Relaxed crystal structures

Mg4Rh3Sb (Im-3m), relaxed in r2SCAN:
{"group": "Im-3m", "cell": {"a": 6.39}, "sites": [["Sb", "2a", 0, 0, 0], ["Rh", "6b", 0, 0.5, 0.5], ["Mg", "8c", 0.25, 0.25, 0.25]]}

LiMg2Pd2Sb2 (P-4m2), relaxed in r2SCAN:
{"group": "P-4m2", "cell": {"a": 4.489, "c": 6.496}, "sites": [["Pd", "1a", 0, 0, 0], ["Pd", "1c", 0.5, 0.5, 0.5], ["Li", "1b", 0.5, 0.5, 0], ["Sb", "2g", 0, 0.5, 0.2537], ["Mg", "2g", 0, 0.5, 0.7278]]}

LiMg2Pt2Sb2 (P-4m2), relaxed in r2SCAN:
{"group": "P-4m2", "cell": {"a": 4.489, "c": 6.456}, "sites": [["Pt", "1a", 0, 0, 0], ["Pt", "1c", 0.5, 0.5, 0.5], ["Li", "1b", 0.5, 0.5, 0], ["Sb", "2g", 0, 0.5, 0.2552], ["Mg", "2g", 0, 0.5, 0.7323]]}

LiMg2Ni2Sb2 (P-4m2), relaxed in r2SCAN:
{"group": "P-4m2", "cell": {"a": 4.326, "c": 6.207}, "sites": [["Ni", "1a", 0, 0, 0], ["Ni", "1c", 0.5, 0.5, 0.5], ["Li", "1b", 0.5, 0.5, 0], ["Sb", "2g", 0, 0.5, 0.256], ["Mg", "2g", 0, 0.5, 0.7297]]}

LiMg2Ni2Sb2 (R3m), relaxed in r2SCAN:
{"group": "R3m", "cell": {"a": 4.355, "c": 21.191}, "sites": [["Sb", "3a", 0, 0, 0], ["Ni", "3a", 0, 0, 0.1249], ["Mg", "3a", 0, 0, 0.2475], ["Li", "3a", 0, 0, 0.378], ["Sb", "3a", 0, 0, 0.5058], ["Ni", "3a", 0, 0, 0.6318], ["Mg", "3a", 0, 0, 0.7627]]}

LiMg2Ni2Sb2 (R3m), relaxed in PBEsol:
{"group": "R3m", "cell": {"a": 4.339, "c": 21.081}, "sites": [["Sb", "3a", 0, 0, 0], ["Ni", "3a", 0, 0, 0.1251], ["Mg", "3a", 0, 0, 0.248], ["Li", "3a", 0, 0, 0.3784], ["Sb", "3a", 0, 0, 0.5064], ["Ni", "3a", 0, 0, 0.6323], ["Mg", "3a", 0, 0, 0.7628]]}

NbSb (P-6m2), relaxed in r2SCAN:
{"group": "P-6m2", "cell": {"a": 3.602, "c": 3.776}, "sites": [["Nb", "1a", 0, 0, 0], ["Sb", "1d", "1/3", "2/3", 0.5]]}

LiMg2Ni2Sb2 (R3m), relaxed in r2SCAN:
{"group": "R3m", "cell": {"a": 4.297, "c": 24.045}, "sites": [["Sb", "3a", 0, 0, 0], ["Ni", "3a", 0, 0, 0.1608], ["Ni", "3a", 0, 0, 0.366], ["Sb", "3a", 0, 0, 0.4789], ["Li", "3a", 0, 0, 0.618], ["Mg", "3a", 0, 0, 0.7407], ["Mg", "3a", 0, 0, 0.878]]}

LiMg2Ni2Sb2 (I-42d), relaxed in r2SCAN:
{"group": "I-42d", "cell": {"a": 6.173, "c": 12.178}, "sites": [["Li", "4a", 0, 0, 0], ["Ni", "8c", 0, 0, 0.2416], ["Sb", "8d", 0.258, 0.25, 0.125], ["Mg", "8d", 0.7253, 0.25, 0.125]]}
